Relaxed surfaces of MnV2O6 (C2/m)

Miller indices refer to the conventional cell with roughly a = 9.3 Å, b = 3.5 Å, c = 6.8 Å, beta = 112.7°. A slab's termination, or an adsorbate's site, needn't be the most stable one. Unless it was free, the lattice is the bulk crystal's, which may come from another functional.

A (201) slab (3 Mn, 18 O and 6 V atoms, net moment 15 μB), relaxed in r2SCAN:
27
Lattice="3.4909 0 0 -1.7455 9.5076 0 0 0 24.1145" pbc="T T F"
O 0 3.038 7.326
O 0 7.741 8.541
O 0 0.315 8.711
V 0 2.505 8.802
O 1.745 1.906 9.053
V 0 9.306 9.128
Mn 0 5.998 9.53
O 0 3.995 9.783
O 1.745 6.352 10.483
O 0 9.098 10.8
O 0 1.835 11.304
V 0 3.389 11.876
O 1.745 3.915 11.862
Mn 0 0 12.057
V 1.745 6.119 12.239
O 0 5.593 12.252
O 1.745 7.672 12.81
O 1.745 0.41 13.315
O 0 3.155 13.632
O 1.745 5.513 14.331
Mn 1.745 3.51 14.584
V 1.745 0.202 14.987
O 0 7.601 15.061
V 1.745 7.002 15.312
O 1.745 9.192 15.403
O 1.745 1.767 15.573
O 1.745 6.469 16.789

A (201) slab with OH added as an adsorbate (1 H, 6 Mn, 37 O and 12 V atoms, net moment 29 μB), relaxed in r2SCAN with the first 28 atoms held:
56
Lattice="6.9819 0 0 -1.7455 9.5076 0 0 0 24.1145" pbc="T T F"
O 0 3.038 6.076
O 3.491 3.038 6.076
O 0 7.741 7.291
O 3.491 7.741 7.291
O 0 0.315 7.461
O 3.491 0.315 7.461
V 0 2.505 7.552
V 3.491 2.505 7.552
O 1.745 1.906 7.803
O 5.236 1.906 7.803
V 0 9.306 7.878
V 3.491 9.306 7.878
Mn 0 5.998 8.28
Mn 3.491 5.998 8.28
O 0 3.995 8.533
O 3.491 3.995 8.533
O 1.745 6.352 9.233
O 5.236 6.352 9.233
O 0 9.098 9.55
O 3.491 9.098 9.55
O 0 1.835 10.054
O 3.491 1.835 10.054
O 1.745 3.915 10.612
O 5.236 3.915 10.612
Mn 0 0 10.807
Mn 3.491 0 10.807
V 1.745 6.119 10.989
V 5.236 6.119 10.989
V 0.008 3.378 10.643
V 3.487 3.382 10.707
O 0.004 5.603 11.035
O 3.494 5.584 10.991
O 1.778 7.669 11.583
O 5.22 7.675 11.564
O 1.761 0.386 12.042
O 5.245 0.414 12.074
O 0.069 3.095 12.348
O 3.373 3.223 12.464
O 1.818 5.493 13.071
O 5.225 5.534 13.087
Mn 1.749 3.615 13.516
Mn 5.56 3.597 13.643
V 1.774 0.222 13.705
V 5.256 0.205 13.74
O 0.031 7.584 13.742
O 3.514 7.624 13.867
V 1.767 7.026 14.039
V 5.272 7.01 14.049
O 1.748 9.172 14.149
O 5.287 9.223 14.143
O 1.854 1.814 14.227
O 5.209 1.745 14.355
O 0.347 3.951 14.752
H 0.462 4.757 15.279
O 1.699 6.469 15.512
O 5.334 6.474 15.529

A (201) slab (6 Mn, 36 O and 12 V atoms, net moment 30 μB), relaxed in r2SCAN with the first 28 atoms held:
54
Lattice="6.9819 0 0 -1.7455 9.5076 0 0 0 24.1145" pbc="T T F"
O 0 3.038 6.076
O 3.491 3.038 6.076
O 0 7.741 7.291
O 3.491 7.741 7.291
O 0 0.315 7.461
O 3.491 0.315 7.461
V 0 2.505 7.552
V 3.491 2.505 7.552
O 1.745 1.906 7.803
O 5.236 1.906 7.803
V 0 9.306 7.878
V 3.491 9.306 7.878
Mn 0 5.998 8.28
Mn 3.491 5.998 8.28
O 0 3.995 8.533
O 3.491 3.995 8.533
O 1.745 6.352 9.233
O 5.236 6.352 9.233
O 0 9.098 9.55
O 3.491 9.098 9.55
O 0 1.835 10.054
O 3.491 1.835 10.054
O 1.745 3.915 10.612
O 5.236 3.915 10.612
Mn 0 0 10.807
Mn 3.491 0 10.807
V 1.745 6.119 10.989
V 5.236 6.119 10.989
V -0.001 3.389 10.625
V 3.49 3.388 10.626
O 0 5.593 11.001
O 3.491 5.592 11
O 1.746 7.672 11.559
O 5.235 7.672 11.559
O 1.745 0.408 12.064
O 5.236 0.408 12.065
O 0 3.154 12.381
O 3.492 3.154 12.381
O 1.746 5.512 13.082
O 5.236 5.512 13.082
Mn 1.746 3.511 13.333
Mn 5.236 3.509 13.332
V 1.745 0.201 13.736
V 5.236 0.2 13.737
O 0 7.6 13.81
O 3.491 7.601 13.814
V 1.745 7.002 14.065
V 5.237 7.001 14.065
O 1.745 9.191 14.152
O 5.237 9.191 14.154
O 1.747 1.766 14.321
O 5.235 1.765 14.321
O 1.744 6.472 15.541
O 5.238 6.471 15.542

A (201) slab (6 Mn, 36 O and 12 V atoms, net moment 30 μB), relaxed in HSE06+D4 with the first 28 atoms held:
54
Lattice="6.9819 0 0 -1.7455 9.5076 0 0 0 24.1145" pbc="T T F"
O 0 3.038 6.076
O 3.491 3.038 6.076
O 0 7.741 7.291
O 3.491 7.741 7.291
O 0 0.315 7.461
O 3.491 0.315 7.461
V 0 2.505 7.552
V 3.491 2.505 7.552
O 1.745 1.906 7.803
O 5.236 1.906 7.803
V 0 9.306 7.878
V 3.491 9.306 7.878
Mn 0 5.998 8.28
Mn 3.491 5.998 8.28
O 0 3.995 8.533
O 3.491 3.995 8.533
O 1.745 6.352 9.233
O 5.236 6.352 9.233
O 0 9.098 9.55
O 3.491 9.098 9.55
O 0 1.835 10.054
O 3.491 1.835 10.054
O 1.745 3.915 10.612
O 5.236 3.915 10.612
Mn 0 0 10.807
Mn 3.491 0 10.807
V 1.745 6.119 10.989
V 5.236 6.119 10.989
V 0 3.371 10.614
V 3.491 3.371 10.614
O 0 5.602 11.01
O 3.491 5.602 11.01
O 1.745 7.638 11.55
O 5.236 7.638 11.55
O 1.745 0.404 12.102
O 5.236 0.404 12.102
O 0 3.128 12.33
O 3.491 3.128 12.33
O 1.745 5.525 13.073
O 5.236 5.525 13.073
Mn 1.745 3.492 13.323
Mn 5.236 3.492 13.323
V 1.745 0.169 13.738
V 5.236 0.169 13.738
O 0 7.587 13.816
O 3.491 7.587 13.816
V 1.745 6.994 14.052
V 5.236 6.994 14.052
O 1.746 9.157 14.132
O 5.237 9.157 14.132
O 1.746 1.699 14.347
O 5.236 1.699 14.347
O 1.746 6.46 15.509
O 5.236 6.46 15.509

A (201) slab with OH added as an adsorbate (1 H, 6 Mn, 37 O and 12 V atoms, net moment 29 μB), relaxed in HSE06+D4 with the first 28 atoms held:
56
Lattice="6.9819 0 0 -1.7455 9.5076 0 0 0 24.1145" pbc="T T F"
O 0 3.038 6.076
O 3.491 3.038 6.076
O 0 7.741 7.291
O 3.491 7.741 7.291
O 0 0.315 7.461
O 3.491 0.315 7.461
V 0 2.505 7.552
V 3.491 2.505 7.552
O 1.745 1.906 7.803
O 5.236 1.906 7.803
V 0 9.306 7.878
V 3.491 9.306 7.878
Mn 0 5.998 8.28
Mn 3.491 5.998 8.28
O 0 3.995 8.533
O 3.491 3.995 8.533
O 1.745 6.352 9.233
O 5.236 6.352 9.233
O 0 9.098 9.55
O 3.491 9.098 9.55
O 0 1.835 10.054
O 3.491 1.835 10.054
O 1.745 3.915 10.612
O 5.236 3.915 10.612
Mn 0 0 10.807
Mn 3.491 0 10.807
V 1.745 6.119 10.989
V 5.236 6.119 10.989
V 0.006 3.361 10.625
V 3.486 3.369 10.68
O 0.006 5.621 11.047
O 3.495 5.593 10.995
O 1.788 7.63 11.584
O 5.212 7.639 11.559
O 1.761 0.355 12.07
O 5.251 0.412 12.121
O 0.066 3.073 12.299
O 3.367 3.206 12.417
O 1.83 5.485 13.066
O 5.214 5.546 13.078
Mn 1.756 3.6 13.478
Mn 5.546 3.57 13.623
V 1.777 0.198 13.704
O 0.035 7.546 13.743
V 5.259 0.163 13.75
O 3.514 7.613 13.877
V 1.767 7.009 14.03
V 5.275 6.994 14.04
O 1.739 9.135 14.131
O -1.682 9.191 14.128
O 1.862 1.778 14.197
O 5.214 1.662 14.396
O 0.384 3.92 14.715
H 0.505 4.712 15.252
O 1.709 6.459 15.484
O 5.329 6.455 15.5
